Relaxed surfaces of K2VIrO6 (Fm-3m)

Miller indices refer to the conventional cell with roughly a = 7.7 Å. A slab's termination, or an adsorbate's site, needn't be the most stable one. Unless it was free, the lattice is the bulk crystal's, which may come from another functional.

A (211) slab (7 Ir, 14 K, 42 O and 7 V atoms, net moment 9.5 μB), relaxed in r2SCAN with the first 26 atoms held:
70
Lattice="5.4284 0 0 0 13.2968 0 0 0 26.5531" pbc="T T F"
K 0 1.108 11.71
O 2.714 1.125 11.686
Ir 0 4.432 11.71
O 2.714 7.74 11.733
K 0 7.756 11.71
V 0 11.081 11.71
O 1.378 5.557 12.505
O 4.051 5.557 12.505
O 1.336 12.172 12.481
O 4.092 12.172 12.481
Ir 2.714 0 13.277
O 0 3.307 13.3
K 2.714 3.324 13.277
V 2.714 6.648 13.277
O 0 9.989 13.253
K 2.714 9.973 13.277
O 1.378 7.74 14.048
O 4.051 7.74 14.048
O 1.336 1.125 14.072
O 4.092 1.125 14.072
V 0 2.216 14.844
K 0 5.54 14.844
O 2.714 5.557 14.82
Ir 0 8.865 14.844
K 0 12.189 14.844
O 2.714 12.172 14.867
O 4.99 12.556 7.179
O 5.423 6.244 7.354
K 5.381 3.615 7.953
K 5.419 10.005 8.061
Ir 5.33 0.129 8.643
O 2.587 3.376 8.626
O 2.709 10.02 8.622
O 4.095 1.417 8.854
V 0.001 6.828 8.873
O 1.375 7.808 9.228
O 4.057 7.81 9.231
O 1.302 1.087 9.37
O 0.202 12.092 9.89
V 2.663 2.53 10.044
O 0.003 5.486 9.989
K 2.715 5.623 10.102
Ir 2.713 8.983 10.125
K 2.769 12.254 10.091
O 4.041 3.307 10.83
O 1.365 3.309 10.899
O 1.314 10.049 10.928
O 4.118 10.068 10.912
O 1.314 3.248 15.625
O 4.118 3.229 15.642
O 1.365 9.988 15.654
O 4.041 9.989 15.723
Ir 2.713 4.314 16.429
K 2.769 1.043 16.462
K 2.715 7.674 16.451
V 2.663 10.767 16.509
O 0.003 7.811 16.564
O 0.202 1.205 16.663
O 1.302 12.21 17.184
O 1.375 5.489 17.325
O 4.057 5.487 17.323
V 0.001 6.468 17.68
O 4.095 11.88 17.7
O 2.709 3.277 17.932
O 2.587 9.921 17.927
Ir 5.33 13.168 17.91
K 5.419 3.292 18.492
K 5.381 9.681 18.6
O 5.423 7.052 19.199
O 4.99 0.741 19.374

A (211) slab (7 Ir, 14 K, 42 O and 7 V atoms, net moment 9 μB), relaxed in r2SCAN with the first 30 atoms held:
70
Lattice="5.4284 0 0 0 13.2968 0 0 0 25.7816" pbc="T T F"
V 2.714 2.216 10.938
K 2.714 5.54 10.938
O 0 5.557 10.914
Ir 2.714 8.865 10.938
K 2.714 12.189 10.938
O 0 12.172 10.962
O 1.378 3.307 11.71
O 4.051 3.307 11.71
O 1.336 9.989 11.733
O 4.092 9.989 11.733
K 0 1.108 12.505
O 2.714 1.125 12.481
Ir 0 4.432 12.505
O 2.714 7.74 12.529
K 0 7.756 12.505
V 0 11.081 12.505
O 1.378 5.557 13.3
O 4.051 5.557 13.3
O 1.336 12.172 13.277
O 4.092 12.172 13.277
O 0 9.989 14.048
Ir 2.714 0 14.072
O 0 3.307 14.096
K 2.714 3.324 14.072
V 2.714 6.648 14.072
K 2.714 9.973 14.072
O 1.378 7.74 14.844
O 4.051 7.74 14.844
O 1.336 1.125 14.867
O 4.092 1.125 14.867
K 2.714 7.858 7.399
K 2.714 1.259 7.451
O 0 1.143 7.791
O 0 7.904 7.833
O 1.164 5.566 8.005
O 4.265 5.566 8.005
Ir 2.714 4.759 8.183
V 2.714 11.29 8.154
O 1.334 12.225 8.369
O 4.094 12.225 8.369
O 2.714 3.172 9.096
V 0 6.987 9.24
O 2.714 9.929 9.183
Ir 0 0.117 9.335
K 0 3.34 9.338
K 0 10.05 9.437
O 1.361 7.705 10.03
O 4.067 7.705 10.03
O 1.403 1.178 10.131
O 4.026 1.178 10.131
O 2.714 5.511 15.698
Ir 0 8.827 15.723
O 2.714 12.207 15.67
K 0 5.485 15.79
K 0 12.14 15.82
V 0 2.045 15.861
O 1.372 3.216 16.449
O 4.056 3.216 16.449
O 1.392 9.82 16.435
O 4.036 9.82 16.435
O 0 1.126 17.195
Ir 2.714 4.412 17.202
O 0 7.719 17.15
V 2.714 11.245 17.176
K 2.714 7.696 17.766
K 2.714 0.986 17.913
O 1.458 11.788 18.06
O 3.97 11.788 18.06
O 1.435 5.146 18.188
O 3.993 5.146 18.188

A (210) slab (6 Ir, 12 K, 36 O and 6 V atoms, net moment 6.1 μB), relaxed in r2SCAN with the first 24 atoms held:
60
Lattice="7.6769 0 0 -3.8384 8.583 0 0 0 25.8858" pbc="T T F"
O 3.838 3.407 11.213
O 0 3.459 11.239
K -1.919 7.725 11.226
K 1.919 7.725 11.226
O 0 0.845 12.111
O 3.838 0.871 12.058
O -1.89 5.15 12.085
V 0 5.15 12.085
O 1.89 5.15 12.085
Ir 3.838 5.15 12.085
K 1.919 2.575 12.943
K 5.758 2.575 12.943
O 0 6.84 12.93
O 3.838 6.893 12.956
V 0 0 13.801
O 1.89 0 13.801
Ir 3.838 0 13.801
O 5.787 0 13.801
O 0 4.305 13.775
O 3.838 4.278 13.827
O 0 1.69 14.646
O 3.838 1.743 14.673
K -1.919 6.008 14.659
K 1.919 6.008 14.659
O -0.215 5.455 7.523
K 5.658 0.808 7.637
O 2.715 6.756 7.769
O -2.188 7.05 7.866
O -0.041 2.478 8.692
O 3.847 2.475 8.741
Ir -0.413 6.725 8.721
K 1.897 4.257 8.804
V 3.981 7.031 8.769
K 5.73 4.131 9.315
O -0.186 8.437 9.29
O 3.773 8.57 9.473
O 3.912 5.93 10.137
V 3.729 1.911 10.295
O 0.233 5.949 10.273
O 5.704 1.645 10.361
O 1.943 1.729 10.379
Ir -0.037 1.758 10.358
Ir 0.037 3.392 15.528
O 5.734 3.421 15.506
O 1.973 3.505 15.524
V 3.948 3.239 15.591
O 3.605 7.783 15.613
O -0.073 7.803 15.749
O 0.066 5.163 16.413
K 1.947 1.019 16.571
O 4.025 5.296 16.596
K 5.78 0.893 17.082
O 3.83 2.675 17.145
V -0.142 6.702 17.117
O 0.041 2.671 17.194
Ir 4.252 7.008 17.165
O -1.65 6.683 18.02
O 1.124 6.977 18.116
K 2.019 4.342 18.249
O -3.623 8.278 18.363

A (100) slab (3 Ir, 6 K, 18 O and 3 V atoms, net moment 5.2 μB), relaxed in r2SCAN:
30
Lattice="5.4284 0 0 0 5.4284 0 0 0 27.1338" pbc="T T F"
K 0 2.714 7.634
O 0 0 7.762
Ir 0 0 9.581
O 1.409 1.428 9.579
O 4.019 1.428 9.579
O 1.409 4.001 9.579
O 4.019 4.001 9.579
V 2.714 2.714 9.901
O 0 0 11.569
K 2.714 0 11.587
K 0 2.714 11.614
O 2.714 2.714 11.602
V 0 0 13.567
O 1.321 1.319 13.567
O 4.108 1.319 13.567
Ir 2.714 2.714 13.567
O 1.321 4.109 13.567
O 4.108 4.109 13.567
K 2.714 0 15.547
K 0 2.714 15.52
O 2.714 2.714 15.531
O 0 0 15.565
V 2.714 2.714 17.233
Ir 0 0 17.553
O 1.409 1.428 17.555
O 4.019 1.428 17.555
O 1.409 4.001 17.555
O 4.019 4.001 17.555
O 0 0 19.371
K 0 2.714 19.5

A (221) slab (8 Ir, 16 K, 48 O and 8 V atoms, net moment 15.8 μB), relaxed in r2SCAN:
80
Lattice="5.4284 0 0 0 16.2851 0 0 0 25.7958" pbc="T T F"
O 0 3.518 7.131
K 2.714 5.213 7.212
O 1.241 12.458 7.23
O 4.187 12.458 7.23
Ir 2.714 11.65 7.602
O 1.447 7.521 8.113
O 3.981 7.521 8.113
K 0 9.7 8.127
O 2.714 10.013 8.322
V 0 3.261 8.742
O 1.304 15.574 8.729
O 4.125 15.574 8.729
K 2.714 1.429 8.997
V 2.714 7.84 9.118
O 0 1.584 9.269
O 1.394 4.031 9.405
O 4.034 4.031 9.405
Ir 0 15.987 9.895
K 0 6.349 9.99
O 2.714 6.312 10.096
K 2.714 14.158 10.277
O 1.39 8.75 10.521
O 4.038 8.75 10.521
O 0 14.051 10.589
Ir 2.714 4.509 10.869
K 2.714 10.915 10.9
O 0 11.117 10.883
O 1.414 0.184 11.296
O 4.014 0.184 11.296
O 2.714 2.76 11.437
Ir 0 9.215 11.7
V 0 12.684 11.658
K 0 2.605 11.818
O 1.3 5.047 12.114
O 4.128 5.047 12.114
V 2.714 0.488 12.53
K 2.714 7.336 12.48
O 0 7.416 12.518
O 1.367 12.806 12.649
O 4.061 12.806 12.649
O 1.347 9.812 13.147
O 4.082 9.812 13.147
V 0 5.845 13.266
O 2.714 15.202 13.277
K 0 15.282 13.316
O 1.414 1.287 13.682
O 4.014 1.287 13.682
K 2.714 3.728 13.978
V 2.714 9.934 14.137
Ir 2.714 13.404 14.096
O 0 3.573 14.359
O 1.3 6.149 14.499
O 4.128 6.149 14.499
Ir 0 1.824 14.927
O 2.714 11.501 14.913
K 0 11.704 14.896
O 2.714 8.567 15.207
O 1.324 13.868 15.275
O 4.104 13.868 15.275
K 0 8.46 15.519
O 0 0.021 15.7
K 2.714 16.269 15.806
Ir 2.714 6.631 15.901
O 1.32 2.302 16.391
O 4.108 2.302 16.391
O 2.714 4.75 16.527
V 0 14.778 16.678
K 0 4.904 16.799
V 2.714 3.072 17.054
O 1.411 7.044 17.067
O 4.018 7.044 17.067
O 0 12.605 17.474
K 2.714 12.918 17.669
O 1.267 15.097 17.682
O 4.161 15.097 17.682
Ir 0 10.968 18.194
K 0 1.12 18.584
O 1.473 10.16 18.565
O 3.956 10.16 18.565
O 2.714 2.815 18.664
